Relaxed structures from a DFT study of an O vacancy in amorphous In-Ga-Zn oxide (In:Ga:Zn = 2:1:1)

They can include metastable forms and reference structures, such as a clean host or a free molecule. Learned potentials proposed many of the starting structures, and made any amorphous part.

A periodic cell (Ga18In36O98Zn18, charge +2), relaxed in HSE06:
170
Lattice="12.996 0 0 0 12.996 0 0 0 12.996" pbc="T T T"
O 5.428 2.41 0.341
In 10.503 6.424 0.431
O 10.893 12.442 0.385
O 8.294 12.573 0.514
O 10.518 2.157 0.603
In 7.313 8.574 0.561
O 2.629 0.424 0.826
O 5.43 12.843 0.809
In 4.794 6.635 0.976
O 0.99 10.567 0.955
Zn 8.919 3.599 1.195
O 9.059 7.689 1.218
In 12.228 3.367 1.281
Ga 2.553 9.094 1.276
Ga 9.668 0.613 1.361
Zn 2.471 4.295 1.35
O 8.09 1.893 1.568
Zn 5.894 3.873 1.583
O 0.636 5.039 1.553
O 3.648 10.626 1.701
O 10.535 4.657 1.771
O 1.181 7.923 1.796
Zn 6.905 11.948 1.776
In 4.172 1.246 1.99
O 6.882 10.069 1.998
O 11.613 7.337 2.064
O 6.457 7.281 2.179
In 2.024 11.936 2.217
O 4.201 5.141 2.32
O 3.804 8.072 2.308
In 12.763 9.45 2.375
O 7.482 4.398 2.54
O 10.842 10.137 2.594
O 2.717 2.889 2.693
In 9.917 8.294 2.945
In 5.131 9.547 2.889
O 12.483 2.133 3.042
O 10.038 0.331 3.149
O 5.422 2.49 3.104
In 0.183 6.393 3.205
Ga 7.276 6.083 3.251
O 6.87 12.946 3.45
O 2.835 0.32 3.517
In 7.394 2.01 3.542
O 0.986 10.765 3.536
Ga 10.173 4.849 3.569
Zn 3.599 6.63 3.685
Zn 4.107 3.732 3.792
O 9.046 6.282 3.885
Zn 10.243 11.467 3.894
Ga 10.933 1.7 3.961
In 1.43 1.81 3.953
O 9.658 3.141 4.165
O 11.77 5.252 4.354
O 1.895 6.057 4.412
O 12.993 8.19 4.452
O 5.754 10.161 4.833
Ga 6.928 11.751 4.816
O 6.381 6.347 4.867
O 9.781 8.741 4.909
O 3.711 7.967 5.128
O 8.663 11.364 5.124
O 1.007 3.155 5.433
O 11.627 11.287 5.372
In 0.775 11.44 5.404
O 4.224 4.486 5.495
O 7.222 2.628 5.586
O 1.029 0.49 5.846
O 10.963 1.403 5.77
Zn 8.954 6.98 5.792
In 1.689 7.842 5.809
In 11.643 9.097 5.815
In 5.623 8.1 5.858
In 2.198 4.681 6.043
Ga 11.812 5.501 6.183
O 5.98 12.575 6.182
In 6.215 4.804 6.286
Zn 8.929 9.947 6.34
O 2.89 11.519 6.274
In 9.307 3.08 6.379
Zn 12.635 2.318 6.46
O 10.791 6.96 6.579
O 7.653 8.424 6.574
O 0.652 9.623 6.627
O 0.488 6.029 6.684
Zn 10.903 12.632 6.668
In 5.866 1.571 6.799
O 8.323 5.018 6.78
Ga 2.54 0.212 6.917
In 4.782 11.086 6.943
O 11.195 3.991 6.996
O 3.79 1.504 7.276
O 4.949 9.136 7.621
O 10.492 9.577 7.596
O 5.998 6.644 7.788
O 2.333 7.411 7.84
O 5.536 3.661 7.949
O 9.495 12.313 7.976
O 2.284 4.418 8.089
O 12.371 12.017 8.172
O 12.395 1.998 8.306
Zn 10.548 7.757 8.31
Ga 7.22 7.967 8.305
O 9.447 2.512 8.376
O 6.95 1.304 8.527
In 0.936 10.582 8.453
Ga 3.551 8.47 8.643
O 2.044 12.56 8.626
Zn 8.57 5.298 8.695
In 0.944 5.997 8.72
In 3.453 2.943 8.857
Ga 11.175 3.258 8.906
O 5.114 11.759 8.959
Zn 5.429 5.42 9.107
O 8.806 7.239 9.055
In 10.735 11.104 9.15
In 0.38 0.602 9.305
In 8.816 0.735 9.373
O 2.643 9.886 9.36
O 12.078 7.238 9.478
Zn 6.716 2.957 9.58
O 12.554 4.516 9.634
O 7.407 9.25 9.568
Zn 5.616 0.458 9.691
O 9.998 4.707 9.886
Zn 3.442 11.585 9.935
O 7.111 4.851 10.066
O 1.822 2.155 10.197
O 12.82 10.113 10.184
O 4.86 2.163 10.278
O 4.077 4.821 10.31
O 4.097 7.664 10.282
Ga 11.386 5.791 10.572
O 10.235 9.636 10.601
In 6.632 10.818 10.554
O 10.876 2.441 10.705
O 10.085 12.58 10.671
O 1.426 5.945 10.792
Ga 8.758 8.351 10.769
Ga 11.803 8.58 10.856
O 7.046 12.785 10.894
O 7.991 2.245 11.104
Ga 3.198 6.23 11.088
Ga 9.411 3.42 11.197
In 0.828 3.823 11.209
O 0.125 12.97 11.252
O 10.378 7.235 11.454
O 4.829 10.62 11.455
O 2.567 11.997 11.607
Ga 4.232 8.931 11.666
Ga 7.34 5.52 11.805
O 7.614 7.29 11.78
In 4.515 3.507 11.892
In 1.044 10.447 11.873
In 11.461 0.945 12.021
O 8.066 9.926 12.041
In 1.798 1.047 12.08
O 12.127 5.411 12.292
O 12.853 8.489 12.323
In 9.535 11.339 12.284
O 2.575 9.017 12.41
O 2.563 3.425 12.544
O 8.878 4.658 12.503
O 0.108 2.404 12.628
In 6.948 1.039 12.699
O 5.819 5.078 12.785
O 2.962 6.268 12.907
O 5.335 8.301 12.922
In 0.799 6.748 12.993
Zn 4.065 11.757 12.956

A periodic cell (Ga18In36O98Zn18, charge +2), relaxed in r2SCAN:
170
Lattice="12.996 0 0 0 12.996 0 0 0 12.996" pbc="T T T"
In 0.902 6.695 0.021
O 5.276 8.39 0.034
O 5.418 2.373 0.272
In 10.735 6.585 0.406
O 10.946 12.399 0.375
In 7.338 8.56 0.491
O 8.341 12.524 0.468
O 10.515 2.136 0.566
O 2.634 0.322 0.94
O 5.5 12.823 0.877
In 4.824 6.623 0.998
O 0.99 10.571 1.05
Zn 8.934 3.62 1.139
O 9.132 7.727 1.109
Ga 9.69 0.586 1.312
In 12.196 3.372 1.255
Ga 2.576 9.075 1.321
Zn 2.518 4.255 1.379
O 8.104 1.883 1.497
Zn 5.9 3.834 1.518
O 0.671 5.021 1.513
O 10.554 4.697 1.711
O 3.679 10.604 1.744
O 1.217 7.896 1.833
Zn 7.002 11.923 1.79
O 7.023 10.043 2.01
In 4.206 1.181 2.056
O 6.523 7.29 2.145
O 4.223 5.093 2.304
O 11.587 7.307 2.258
O 3.825 8.024 2.397
In 2.053 11.872 2.412
O 7.484 4.366 2.5
In 12.763 9.386 2.455
O 10.822 10.109 2.573
O 2.736 2.852 2.72
In 5.234 9.493 2.827
In 9.822 8.29 2.931
O 12.482 2.124 3.021
O 10.04 0.303 3.114
O 5.466 2.475 3.087
Ga 7.302 6.053 3.209
In 0.215 6.334 3.224
In 7.473 2.042 3.496
Ga 10.216 4.863 3.517
O 6.964 12.94 3.45
O 2.898 0.312 3.655
O 0.894 10.774 3.697
Zn 4.15 3.688 3.796
Zn 3.661 6.534 3.778
Zn 10.3 11.451 3.815
Ga 10.924 1.704 3.913
O 9.06 6.267 3.86
In 1.413 1.797 3.958
O 9.661 3.142 4.077
O 11.806 5.164 4.365
O 1.908 5.975 4.415
O 0.006 8.138 4.449
O 6.399 6.37 4.805
O 5.804 10.151 4.817
Ga 6.946 11.767 4.836
O 9.7 8.717 4.914
O 3.685 7.872 5.249
O 8.728 11.458 5.239
O 4.248 4.635 5.399
O 11.505 11.245 5.434
O 7.285 2.651 5.536
O 0.938 3.106 5.477
In 0.637 11.409 5.634
O 10.838 1.345 5.723
Zn 8.968 6.909 5.802
In 1.663 7.772 5.824
In 5.636 8.101 5.846
In 11.589 8.992 5.788
O 0.947 0.488 5.851
In 2.236 4.568 6.045
In 6.27 4.82 6.215
Ga 11.87 5.417 6.194
O 5.946 12.592 6.155
Zn 10.256 12.559 6.324
In 9.335 3.059 6.351
Zn 8.894 9.894 6.357
O 2.821 11.54 6.365
Zn 12.62 2.092 6.483
O 10.847 6.91 6.567
O 7.655 8.382 6.57
O 0.555 9.484 6.64
Ga 2.605 0.329 6.73
In 5.874 1.63 6.738
O 8.395 5.05 6.728
O 0.553 5.989 6.704
O 3.767 1.758 6.825
In 4.755 11.096 6.95
O 11.255 3.891 6.987
O 4.994 9.137 7.629
O 10.482 9.515 7.607
O 5.672 3.646 7.839
O 5.963 6.615 7.755
O 9.426 12.239 7.998
O 2.377 4.38 8.113
O 2.12 7.682 8.07
O 12.364 1.766 8.336
O 9.475 2.428 8.343
Zn 10.559 7.691 8.324
Ga 7.196 7.919 8.3
O 12.749 11.642 8.429
O 6.952 1.274 8.477
O 2.479 0.305 8.623
In 0.854 9.827 8.643
Zn 8.544 5.253 8.67
Ga 3.614 8.556 8.699
In 3.193 2.595 8.811
In 0.97 5.933 8.756
Ga 11.213 3.14 8.878
O 5.191 11.751 8.949
Zn 5.354 5.303 8.994
O 8.797 7.189 9.013
In 10.792 11.097 9.065
In 0.509 0.432 9.333
O 2.773 10.099 9.277
In 8.799 0.702 9.411
Zn 6.738 2.949 9.488
O 12.098 7.219 9.501
O 7.458 9.25 9.503
O 12.556 4.475 9.554
Zn 5.651 0.464 9.688
O 9.982 4.621 9.81
Zn 3.434 11.837 9.802
O 7.078 4.826 10.014
O 4.789 2.142 10.17
O 1.656 2.201 10.301
O 4.083 4.86 10.31
O 4.09 7.746 10.329
Ga 11.336 5.711 10.515
In 6.62 10.792 10.505
O 10.321 9.631 10.605
O 0.083 9.747 10.558
O 10.189 12.557 10.63
O 10.943 2.428 10.716
Ga 8.753 8.321 10.726
O 1.428 5.958 10.846
O 7.091 12.765 10.866
O 8.017 2.196 11.033
Ga 11.781 8.463 11.011
Ga 3.227 6.258 11.076
Ga 9.435 3.379 11.177
In 0.701 3.842 11.279
O 10.267 7.125 11.352
O 0.241 12.822 11.353
O 4.859 10.653 11.509
O 2.759 12.224 11.562
O 7.509 7.294 11.697
Ga 4.184 8.999 11.733
In 4.524 3.504 11.82
Ga 7.331 5.502 11.754
In 11.526 0.896 12.005
O 8.093 9.895 11.974
In 1.138 10.844 11.982
In 1.897 1.17 12.205
O 12.096 5.199 12.206
In 9.61 11.275 12.236
O 8.828 4.598 12.44
O 2.489 9.094 12.433
O 2.582 3.372 12.585
In 6.98 1.02 12.686
O 0.12 2.317 12.695
O 12.367 8.029 12.691
O 5.821 5.071 12.779
O 3.016 6.291 12.903
Zn 4.135 11.794 12.99

A periodic cell (Ga18In36O98Zn18, charge +2), relaxed in HSE06:
170
Lattice="12.996 0 0 0 12.996 0 0 0 12.996" pbc="T T T"
In 0.906 6.689 0.043
O 5.295 8.363 0.001
O 5.441 2.381 0.219
In 10.755 6.611 0.413
O 10.909 12.41 0.355
In 7.349 8.548 0.495
O 8.32 12.543 0.476
O 10.522 2.137 0.59
O 2.615 0.342 0.925
O 5.468 12.849 0.886
In 4.832 6.624 0.989
O 0.962 10.595 1.045
Zn 8.946 3.618 1.149
O 9.162 7.761 1.119
Ga 9.68 0.593 1.321
In 12.194 3.385 1.257
Ga 2.584 9.079 1.319
Zn 2.514 4.257 1.382
O 8.106 1.882 1.517
Zn 5.926 3.823 1.483
O 0.67 5.037 1.528
O 10.563 4.71 1.711
O 3.66 10.616 1.748
O 1.226 7.914 1.843
Zn 6.972 11.938 1.789
In 4.172 1.191 2.05
O 6.982 10.05 1.965
O 6.54 7.262 2.117
O 4.2 5.123 2.301
O 11.612 7.306 2.266
O 3.849 8.048 2.375
In 2.039 11.881 2.384
O 7.48 4.36 2.507
In 12.787 9.392 2.467
O 10.858 10.093 2.599
O 2.736 2.856 2.721
In 5.221 9.527 2.821
In 9.86 8.282 2.939
O 12.486 2.147 3.023
O 5.457 2.474 3.042
O 10.07 0.303 3.109
Ga 7.304 6.047 3.209
In 0.224 6.343 3.246
In 7.441 2.023 3.492
Ga 10.229 4.872 3.517
O 6.966 12.927 3.465
O 2.861 0.321 3.62
Zn 3.632 6.577 3.75
O 0.922 10.769 3.683
Zn 4.169 3.713 3.771
Zn 10.326 11.453 3.817
Ga 10.926 1.716 3.909
In 1.409 1.811 3.947
O 9.062 6.266 3.853
O 9.685 3.159 4.086
O 11.812 5.185 4.372
O 1.913 5.975 4.433
O 0.03 8.139 4.482
O 6.394 6.372 4.802
O 5.822 10.136 4.787
Ga 6.952 11.753 4.847
O 9.733 8.701 4.914
O 3.686 7.878 5.244
O 8.736 11.446 5.233
O 4.256 4.577 5.422
O 11.537 11.236 5.435
O 7.305 2.602 5.523
O 0.976 3.081 5.492
In 0.669 11.394 5.603
O 10.847 1.347 5.713
O 0.951 0.465 5.845
Zn 8.984 6.902 5.8
In 5.633 8.112 5.838
In 11.607 8.998 5.799
In 1.674 7.759 5.854
In 2.251 4.558 6.051
In 6.267 4.844 6.22
Ga 11.874 5.418 6.202
O 5.958 12.57 6.172
In 9.338 3.065 6.341
Zn 8.906 9.876 6.336
Zn 10.277 12.554 6.319
O 2.84 11.551 6.356
Zn 12.624 2.079 6.481
O 10.86 6.911 6.577
O 7.648 8.382 6.565
Ga 2.592 0.325 6.742
In 5.897 1.619 6.745
O 8.391 5.044 6.719
O 0.562 5.959 6.716
O 0.57 9.497 6.661
O 3.799 1.709 6.879
O 11.25 3.895 6.985
In 4.748 11.112 6.985
O 4.976 9.147 7.607
O 10.491 9.519 7.6
O 5.729 3.645 7.821
O 5.966 6.622 7.759
O 2.151 7.621 8.042
O 9.437 12.256 7.993
O 2.378 4.339 8.114
O 12.371 1.784 8.341
O 9.473 2.441 8.33
Zn 10.571 7.698 8.331
Ga 7.199 7.924 8.295
O 6.958 1.254 8.481
O 12.696 11.653 8.492
O 2.42 0.299 8.627
Zn 8.554 5.261 8.669
Ga 3.596 8.553 8.677
In 0.818 9.88 8.653
In 3.16 2.553 8.818
In 0.985 5.901 8.756
Ga 11.21 3.147 8.875
Zn 5.374 5.285 8.991
O 8.798 7.202 9.012
O 5.16 11.757 8.971
In 10.747 11.089 9.073
O 2.749 10.101 9.215
In 0.469 0.44 9.352
In 8.812 0.715 9.391
Zn 6.741 2.94 9.481
O 12.1 7.208 9.512
O 7.427 9.239 9.522
O 12.56 4.466 9.569
Zn 5.66 0.465 9.699
O 9.994 4.622 9.813
Zn 3.396 11.825 9.804
O 7.092 4.819 10.018
O 4.772 2.151 10.15
O 1.649 2.197 10.322
O 4.106 4.891 10.326
O 4.052 7.774 10.323
Ga 11.349 5.706 10.53
In 6.604 10.782 10.521
O 10.324 9.606 10.585
O 0.101 9.733 10.575
O 10.149 12.547 10.625
O 10.914 2.406 10.71
Ga 8.757 8.316 10.73
O 1.436 5.936 10.836
O 7.06 12.746 10.894
O 8.014 2.17 11.009
Ga 11.788 8.453 11.009
Ga 3.223 6.274 11.072
Ga 9.412 3.373 11.152
In 0.71 3.849 11.287
O 10.279 7.116 11.366
O 0.215 12.844 11.367
O 4.851 10.648 11.515
O 2.725 12.215 11.564
O 7.541 7.28 11.718
Ga 4.18 8.997 11.741
In 4.509 3.505 11.802
Ga 7.326 5.494 11.758
In 11.508 0.912 12.02
O 8.102 9.893 11.973
In 1.121 10.848 11.994
In 1.865 1.17 12.204
O 12.11 5.203 12.217
In 9.565 11.306 12.231
O 8.8 4.555 12.433
O 2.496 9.13 12.447
O 2.583 3.384 12.582
In 6.971 1.016 12.682
O 0.109 2.339 12.697
O 12.383 8.009 12.684
O 5.811 5.071 12.777
O 3.009 6.336 12.895
Zn 4.126 11.8 12.982

A periodic cell (Ga18In36O98Zn18, charge +2), relaxed in r2SCAN:
170
Lattice="12.996 0 0 0 12.996 0 0 0 12.996" pbc="T T T"
O 3.149 2.884 0.01
O 5.283 8.42 0.034
O 5.862 2.544 0.086
Zn 4.239 11.704 0.082
In 10.725 6.612 0.346
O 11.022 12.413 0.316
O 10.538 2.148 0.399
In 7.373 8.592 0.419
O 8.41 12.55 0.436
O 5.508 12.984 0.717
In 4.802 6.67 0.992
Zn 8.897 3.678 1.137
O 9.125 7.726 1.091
O 2.462 0.42 1.195
In 12.161 3.427 1.191
O 1.085 10.602 1.159
Ga 9.776 0.609 1.272
Zn 2.552 4.328 1.345
Zn 5.979 3.978 1.446
O 0.678 5.047 1.415
Ga 2.571 9.134 1.363
In 4.188 1.552 1.541
O 8.238 1.896 1.548
O 10.536 4.711 1.678
Zn 6.961 12.038 1.731
O 1.202 7.928 1.819
O 7.025 10.151 1.814
O 3.743 10.652 1.784
O 11.585 7.276 2.203
O 6.521 7.404 2.151
O 4.283 5.134 2.304
O 3.808 8.048 2.395
O 7.517 4.467 2.476
In 12.83 9.475 2.553
O 10.866 10.123 2.567
In 2.194 11.926 2.614
O 2.705 2.961 2.742
In 5.343 9.43 2.714
O 12.386 2.194 2.942
O 5.455 2.524 2.88
In 9.874 8.295 2.898
O 10.094 0.296 3.074
Ga 7.313 6.143 3.195
In 0.235 6.366 3.164
In 7.405 1.997 3.446
O 6.912 12.92 3.45
Ga 10.229 4.906 3.49
In 1.285 1.945 3.816
Zn 4.197 3.664 3.769
O 9.074 6.312 3.846
Zn 3.716 6.518 3.815
O 0.943 10.854 3.823
Zn 10.278 11.453 3.799
Ga 10.874 1.738 3.901
O 2.834 0.464 3.978
O 9.666 3.201 4.07
O 11.827 5.217 4.322
O 1.909 6.009 4.372
O 12.991 8.179 4.411
O 5.886 10.081 4.657
O 6.374 6.446 4.772
Ga 6.853 11.737 4.838
O 9.697 8.755 4.878
O 8.667 11.492 5.226
O 4.249 4.681 5.332
O 3.682 7.854 5.29
O 0.875 3.181 5.415
O 11.448 11.245 5.439
O 7.271 2.609 5.465
O 10.799 1.361 5.704
O 0.85 0.552 5.793
Zn 8.977 6.943 5.779
In 1.657 7.803 5.786
In 5.639 8.227 5.791
In 11.578 9.003 5.775
In 0.539 11.474 5.794
Ga 2.757 0.412 5.87
In 2.239 4.573 5.992
In 6.242 4.907 6.185
Ga 11.906 5.438 6.153
O 5.807 12.534 6.156
In 9.307 3.086 6.292
Zn 8.878 9.921 6.327
O 2.754 11.621 6.316
Zn 10.161 12.589 6.254
Zn 12.638 2.068 6.45
O 10.863 6.925 6.534
O 7.659 8.391 6.546
In 5.86 1.623 6.689
O 3.752 1.737 6.687
O 8.37 5.068 6.689
O 0.588 6.027 6.679
O 0.534 9.46 6.658
O 11.245 3.908 6.901
In 4.547 11.216 7.212
O 5.025 9.203 7.615
O 10.463 9.548 7.576
O 5.706 3.66 7.76
O 5.927 6.639 7.764
O 9.434 12.243 7.971
O 2.414 4.338 8.061
O 2.131 7.733 8.108
O 12.476 1.837 8.341
O 9.527 2.437 8.289
Zn 10.553 7.733 8.278
Ga 7.179 7.937 8.269
O 12.836 11.64 8.325
O 6.992 1.291 8.404
Zn 8.513 5.276 8.634
In 1.056 5.935 8.721
Ga 3.675 8.556 8.688
In 0.935 9.795 8.655
O 2.657 0.344 8.842
In 3.149 2.478 8.758
Ga 11.227 3.194 8.752
Zn 5.316 5.271 8.952
O 8.794 7.208 8.963
In 10.858 11.144 8.987
O 2.895 10.201 9.129
O 5.235 11.794 9.083
In 0.639 0.42 9.237
In 8.837 0.714 9.352
Zn 6.819 2.978 9.384
O 12.483 4.627 9.354
O 12.104 7.343 9.462
O 7.468 9.277 9.461
Zn 5.718 0.526 9.688
O 9.956 4.663 9.769
O 7.053 4.829 9.99
Zn 3.457 11.894 9.987
O 4.868 2.199 10.073
O 4.067 4.864 10.302
O 4.042 7.751 10.347
O 1.719 2.361 10.414
Ga 11.274 5.839 10.401
In 6.651 10.814 10.498
O 10.385 9.74 10.565
O 0.176 9.816 10.579
O 10.296 12.641 10.571
O 11.207 2.614 10.702
Ga 8.761 8.369 10.67
O 1.387 5.928 10.837
O 7.217 12.781 10.797
O 8.229 2.197 10.938
Ga 11.816 8.549 10.971
In 0.312 3.755 11.085
Ga 3.187 6.229 11.07
Ga 9.58 3.429 11.189
O 10.249 7.229 11.297
O 0.325 12.87 11.298
O 4.882 10.646 11.511
O 7.511 7.333 11.636
In 4.668 3.511 11.732
Ga 7.348 5.537 11.711
Ga 4.177 9.003 11.737
O 2.805 12.224 11.789
In 11.59 0.907 11.925
O 8.152 9.925 11.908
O 11.963 5.208 12.087
In 1.136 10.893 12.089
In 9.672 11.317 12.159
In 1.929 1.187 12.26
O 8.835 4.625 12.412
O 2.494 9.09 12.468
In 7.178 1.053 12.573
O 12.371 8.037 12.634
O 0.214 2.394 12.724
O 5.822 5.196 12.741
O 2.996 6.162 12.909
In 0.914 6.738 12.983

A periodic cell (Ga18In36O98Zn18, charge +2), relaxed in HSE06:
170
Lattice="12.996 0 0 0 12.996 0 0 0 12.996" pbc="T T T"
O 5.902 2.568 0.005
O 3.192 2.893 0.027
In 0.958 6.765 0.01
O 5.301 8.432 0.013
Zn 4.234 11.701 0.095
O 10.498 2.175 0.267
O 10.998 12.436 0.258
In 10.719 6.607 0.366
In 7.38 8.611 0.435
O 8.399 12.612 0.409
O 5.507 0.018 0.664
In 12.105 3.493 1.038
In 4.827 6.704 0.983
O 9.15 7.778 1.098
O 2.455 0.493 1.241
Ga 9.785 0.663 1.221
Zn 8.86 3.72 1.163
O 1.064 10.637 1.157
Zn 2.584 4.372 1.314
In 4.229 1.592 1.436
Zn 6.006 3.99 1.387
O 0.69 5.066 1.396
Ga 2.57 9.187 1.378
O 8.277 1.926 1.593
O 10.514 4.728 1.676
Zn 6.956 12.073 1.692
O 1.214 7.957 1.841
O 6.984 10.185 1.788
O 3.722 10.708 1.825
O 11.582 7.231 2.232
O 6.529 7.436 2.158
O 4.281 5.207 2.311
O 3.823 8.101 2.377
O 7.489 4.507 2.469
In 12.862 9.47 2.582
O 10.916 10.104 2.574
In 2.135 11.974 2.602
O 2.782 3.005 2.711
In 5.337 9.475 2.728
O 5.467 2.529 2.813
O 12.332 2.324 2.853
In 9.91 8.294 2.902
O 10.175 0.318 3.009
Ga 7.31 6.169 3.203
In 0.241 6.36 3.172
In 7.378 1.974 3.438
O 6.903 12.913 3.428
Ga 10.26 4.927 3.494
In 1.238 2.124 3.611
Zn 4.269 3.72 3.729
O 9.077 6.312 3.844
Zn 3.658 6.574 3.764
O 0.997 10.802 3.825
Zn 10.352 11.481 3.763
Ga 10.876 1.781 3.862
O 9.691 3.236 4.097
O 2.307 0.449 4.159
O 11.855 5.206 4.34
O 1.904 5.946 4.372
O 0.013 8.154 4.44
O 5.901 10.085 4.667
O 6.368 6.458 4.779
Ga 6.904 11.738 4.818
O 9.73 8.733 4.872
O 8.719 11.487 5.168
O 3.659 7.83 5.29
O 7.296 2.569 5.441
O 4.269 4.593 5.371
O 11.527 11.231 5.411
O 1 2.967 5.459
O 10.881 1.345 5.649
Zn 8.989 6.942 5.777
In 1.652 7.756 5.822
In 5.611 8.223 5.805
In 11.592 9.01 5.785
In 0.64 11.391 5.785
Ga 2.616 0.459 6.035
In 2.254 4.503 5.98
In 6.241 4.943 6.197
Ga 11.908 5.445 6.171
O 2.864 11.625 6.246
O 5.916 12.55 6.156
Zn 10.239 12.569 6.231
In 9.311 3.111 6.275
Zn 8.877 9.91 6.271
Zn 12.635 2.009 6.491
O 10.878 6.929 6.543
O 7.641 8.402 6.537
O 0.823 0.324 6.573
In 5.876 1.643 6.687
O 8.372 5.073 6.692
O 0.612 5.972 6.686
O 0.548 9.421 6.692
O 3.775 1.688 6.768
O 11.244 3.915 6.904
In 4.63 11.244 7.142
O 4.962 9.224 7.592
O 10.422 9.53 7.55
O 5.77 3.673 7.748
O 5.93 6.661 7.754
O 9.453 12.258 7.927
O 2.426 4.303 8.041
O 2.12 7.703 8.13
O 9.54 2.418 8.236
Zn 10.551 7.731 8.285
Ga 7.196 7.938 8.261
O 6.994 1.285 8.391
O 12.53 1.918 8.417
O 12.716 11.441 8.448
Zn 8.528 5.27 8.65
In 1.105 5.872 8.725
Ga 3.633 8.603 8.701
In 0.85 9.656 8.735
In 3.134 2.463 8.803
Ga 11.208 3.205 8.755
Zn 5.346 5.271 8.946
In 0.588 0.26 8.962
O 2.628 0.379 8.97
O 8.791 7.21 8.976
In 10.747 11.079 9.001
O 5.19 11.771 9.066
O 2.783 10.174 9.204
In 8.835 0.715 9.301
Zn 6.824 2.969 9.397
O 12.486 4.652 9.366
O 12.075 7.355 9.486
O 7.439 9.26 9.48
Zn 5.71 0.506 9.64
O 9.964 4.629 9.781
O 7.06 4.837 9.991
Zn 3.415 11.864 9.994
O 4.902 2.209 10.053
O 4.091 4.914 10.3
O 4.03 7.785 10.348
Ga 11.274 5.814 10.423
O 1.914 2.561 10.547
In 6.618 10.804 10.492
O 10.239 12.609 10.543
O 10.344 9.685 10.583
O 11.206 2.592 10.673
Ga 8.75 8.358 10.684
O 0.169 9.742 10.684
O 1.388 5.978 10.836
O 7.2 12.76 10.762
O 8.245 2.178 10.899
In 0.302 3.716 11.048
Ga 11.786 8.512 11.016
Ga 3.185 6.259 11.063
Ga 9.605 3.387 11.241
O 0.35 12.894 11.182
O 10.241 7.181 11.323
O 4.861 10.658 11.505
In 4.634 3.516 11.691
Ga 7.342 5.535 11.71
O 7.532 7.33 11.674
Ga 4.165 9.015 11.745
In 11.61 0.871 11.839
O 2.791 12.235 11.835
O 8.124 9.948 11.914
O 11.921 5.103 12.106
In 1.119 10.931 12.083
In 9.619 11.347 12.148
In 1.925 1.191 12.208
O 8.802 4.595 12.408
In 7.173 1.057 12.494
O 2.501 9.122 12.5
O 0.202 2.358 12.693
O 5.807 5.21 12.736
O 12.346 7.94 12.661
O 3.014 6.192 12.906
